Relaxed surfaces of La3RuON4 (P4/mbm)

Miller indices refer to the conventional cell with roughly a = 6.8 Å, c = 5.8 Å. A slab's termination, or an adsorbate's site, needn't be the most stable one. Unless it was free, the lattice is the bulk crystal's, which may come from another functional.

A (101) slab (18 La, 24 N, 6 O and 6 Ru atoms), relaxed in r2SCAN+rVV10 with the first 24 atoms held:
54
Lattice="6.7435 0 0 0 9.0166 0 0 0 30.1145" pbc="T T F"
N 5.782 7.034 12.065
N 4.334 2.732 12.296
La 4.499 0.073 12.448
La 1.127 8.254 13.19
N 0.962 5.596 13.342
N 2.41 1.293 13.573
La 0 2.903 13.938
Ru 3.372 2.903 13.938
O 3.372 7.411 13.938
N 4.334 4.513 14.303
N 5.782 0.21 14.535
La 5.616 6.568 14.686
La 2.244 5.733 15.428
N 2.41 3.074 15.58
N 0.962 7.788 15.812
Ru 0 0.381 16.176
La 3.372 0.381 16.176
O 0 4.89 16.176
N 5.782 1.991 16.541
N 4.334 6.705 16.773
La 4.499 4.046 16.925
La 1.127 3.211 17.666
N 0.962 0.552 17.818
N 2.41 5.266 18.05
N 1.752 7.857 8.32
La 2.284 5.299 8.5
N 4.087 6.631 9.396
N 4.211 0.563 9.54
Ru 3.1 8.167 9.455
La 6.409 7.857 9.736
N 0.401 5.451 9.82
O 3.251 3.859 9.871
La 5.462 2.815 10.271
O 6.669 0.762 11.111
La 2.119 2.013 11.111
N 2.401 8.061 11.137
N 0.487 3.469 11.679
Ru 0.146 5.414 11.679
La 3.583 5.56 11.992
La 0.211 6.741 18.122
Ru 3.517 6.885 18.436
N 3.86 8.832 18.435
La 5.492 1.271 19.004
O 3.298 2.522 19.002
N 5.773 4.24 18.977
La 2.091 0.468 19.843
O 6.622 8.443 20.244
N 3.769 6.851 20.296
La 3.037 4.443 20.379
N 0.841 2.722 20.575
Ru 6.472 4.134 20.659
N 0.716 5.671 20.718
La 5.655 7.001 21.614
N 5.123 4.444 21.794

A (201) slab (24 La, 32 N, 8 O and 8 Ru atoms, net moment 1.7 μB), relaxed in r2SCAN+rVV10 with the first 26 atoms held:
72
Lattice="6.7435 0 0 0 13.7395 0 0 0 27.0838" pbc="T T F"
La 1.127 6.721 11.424
La 2.244 13.59 11.424
N 4.334 1.208 12.379
N 0.962 4.257 12.434
O 3.372 6.167 12.406
N 5.782 8.078 12.379
N 2.41 11.126 12.434
O 0 13.037 12.406
La 5.616 5.614 13.388
La 4.499 12.484 13.388
N 4.334 3.546 13.695
N 5.782 10.416 13.695
La 0 1.905 13.875
Ru 3.372 1.905 13.875
Ru 0 8.775 13.875
La 3.372 8.775 13.875
N 2.41 0.264 14.055
N 0.962 7.134 14.055
La 2.244 5.066 14.362
La 1.127 11.936 14.362
O 0 4.513 15.344
N 4.334 6.423 15.316
O 3.372 11.382 15.344
N 5.782 13.293 15.316
N 2.41 2.602 15.371
N 0.962 9.471 15.371
N 4.36 5.296 7.087
N 5.811 12.199 7.065
N 1.654 3.824 7.543
N 1.755 10.708 7.535
Ru 2.904 5.044 7.923
Ru 0.512 11.941 7.912
La 1.898 1.505 8.281
La 1.525 8.405 8.269
La 6.37 4.987 8.392
La 3.823 11.771 8.402
O 3.711 0.402 8.845
O 6.438 7.299 8.816
N 2.425 6.189 9.292
N 0.94 13.083 9.304
N 4.45 9.68 9.79
N 5.731 2.8 9.876
La 4.532 7.3 10.346
La 5.585 0.38 10.363
N 1.697 8.991 10.544
N 1.715 2.153 10.559
N 5.84 5.238 10.802
N 4.293 12.084 10.819
Ru 0.336 3.392 10.948
Ru 3.047 10.23 10.944
La 3.734 3.632 11.231
La 6.373 10.488 11.201
N 6.249 1.863 16.177
N 2.904 8.4 16.431
La 5.491 10.8 16.359
La 3.307 0.358 16.452
La 4.74 3.725 16.455
La 0.434 7.251 16.567
Ru 3.664 6.85 16.915
Ru 6.518 0.107 16.955
N 1.279 12.845 17.033
N 2.3 5.639 17.115
La 1.193 3.308 17.394
La 2.152 10.463 17.427
O 3.257 2.182 18.064
N 5.014 6.986 18.087
O 0.322 9.146 18.211
N 4.3 10.378 18.296
N 5.358 13.722 18.251
N 5.894 3.502 18.622
La 5.302 8.887 19.45
La 4.857 1.995 19.575
